Relaxed surfaces of FeGa (P4/mmm)

Miller indices refer to the conventional cell with roughly a = 2.7 Å, c = 3.6 Å. A slab's termination, or an adsorbate's site, needn't be the most stable one. Unless it was free, the lattice is the bulk crystal's, which may come from another functional.

A (101) slab with O added as an adsorbate (Fe24Ga24O, net moment 0.1 μB), relaxed in r2SCAN with the first 24 atoms held:
49
Lattice="7.8396 0 0 0 9.1757 0 0 0 20.5836" pbc="T T F"
Ga 1.307 0.719 5.57
Ga 3.92 0.719 5.57
Ga 6.533 0.719 5.57
Ga 1.307 5.307 5.57
Ga 3.92 5.307 5.57
Ga 6.533 5.307 5.57
Fe 0 2.968 5.913
Fe 2.613 2.968 5.913
Fe 5.226 2.968 5.913
Fe 0 7.556 5.913
Fe 2.613 7.556 5.913
Fe 5.226 7.556 5.913
Ga 1.307 3.918 7.933
Ga 3.92 3.918 7.933
Ga 6.533 3.918 7.933
Ga 1.307 8.506 7.933
Ga 3.92 8.506 7.933
Ga 6.533 8.506 7.933
Fe 0 1.6 7.979
Fe 2.613 1.6 7.979
Fe 5.226 1.6 7.979
Fe 0 6.188 7.979
Fe 2.613 6.188 7.979
Fe 5.226 6.188 7.979
Fe 2.623 0.125 10.134
Fe 5.226 0.116 10.082
Fe 7.829 0.125 10.134
Ga 1.307 2.369 10.149
Ga 3.925 2.405 10.121
Ga 6.528 2.405 10.121
Fe 2.615 4.702 10.096
Fe 5.226 4.739 10.119
Fe 7.838 4.702 10.096
Ga 1.307 7 10.157
Ga 3.901 6.987 10.178
Ga 6.552 6.987 10.178
Fe 2.638 3.311 12.158
Fe 7.815 3.311 12.158
Fe 5.226 3.362 12.155
Fe 5.226 7.941 12.169
Fe 2.62 7.915 12.259
Fe 7.833 7.915 12.259
Ga 3.951 1.031 12.421
Ga 6.502 1.031 12.421
Ga 1.307 5.484 12.425
Ga 3.92 5.579 12.531
Ga 6.533 5.579 12.531
Ga 1.307 1.271 12.844
O 1.307 8.667 13.447

A (101) slab with O added as an adsorbate (Fe24Ga24O, net moment 0.1 μB), relaxed in r2SCAN with the first 24 atoms held:
49
Lattice="7.8396 0 0 0 9.1757 0 0 0 20.5836" pbc="T T F"
Ga 1.307 0.719 5.57
Ga 3.92 0.719 5.57
Ga 6.533 0.719 5.57
Ga 1.307 5.307 5.57
Ga 3.92 5.307 5.57
Ga 6.533 5.307 5.57
Fe 0 2.968 5.913
Fe 2.613 2.968 5.913
Fe 5.226 2.968 5.913
Fe 0 7.556 5.913
Fe 2.613 7.556 5.913
Fe 5.226 7.556 5.913
Ga 1.307 3.918 7.933
Ga 3.92 3.918 7.933
Ga 6.533 3.918 7.933
Ga 1.307 8.506 7.933
Ga 3.92 8.506 7.933
Ga 6.533 8.506 7.933
Fe 0 1.6 7.979
Fe 2.613 1.6 7.979
Fe 5.226 1.6 7.979
Fe 0 6.188 7.979
Fe 2.613 6.188 7.979
Fe 5.226 6.188 7.979
Fe 5.226 0.103 10.098
Fe 0.007 0.153 10.128
Fe 2.606 0.153 10.128
Ga 1.307 2.411 10.126
Fe 0.006 4.715 10.115
Fe 2.607 4.715 10.115
Fe 5.226 4.705 10.118
Ga 1.307 7.009 10.135
Ga 3.91 6.975 10.134
Ga 6.543 6.975 10.134
Ga 3.91 2.405 10.167
Ga 6.543 2.405 10.167
Fe 5.226 7.872 12.145
Fe 5.226 3.335 12.195
Fe 0.015 3.378 12.245
Fe 2.599 3.378 12.245
Fe 2.646 7.907 12.173
Fe 7.807 7.907 12.173
Ga 3.958 0.941 12.429
Ga 6.495 0.941 12.429
Ga 1.307 5.668 12.443
Ga 3.931 5.596 12.521
Ga 6.522 5.596 12.521
Ga 1.307 0.685 12.858
O 1.307 2.47 13.376
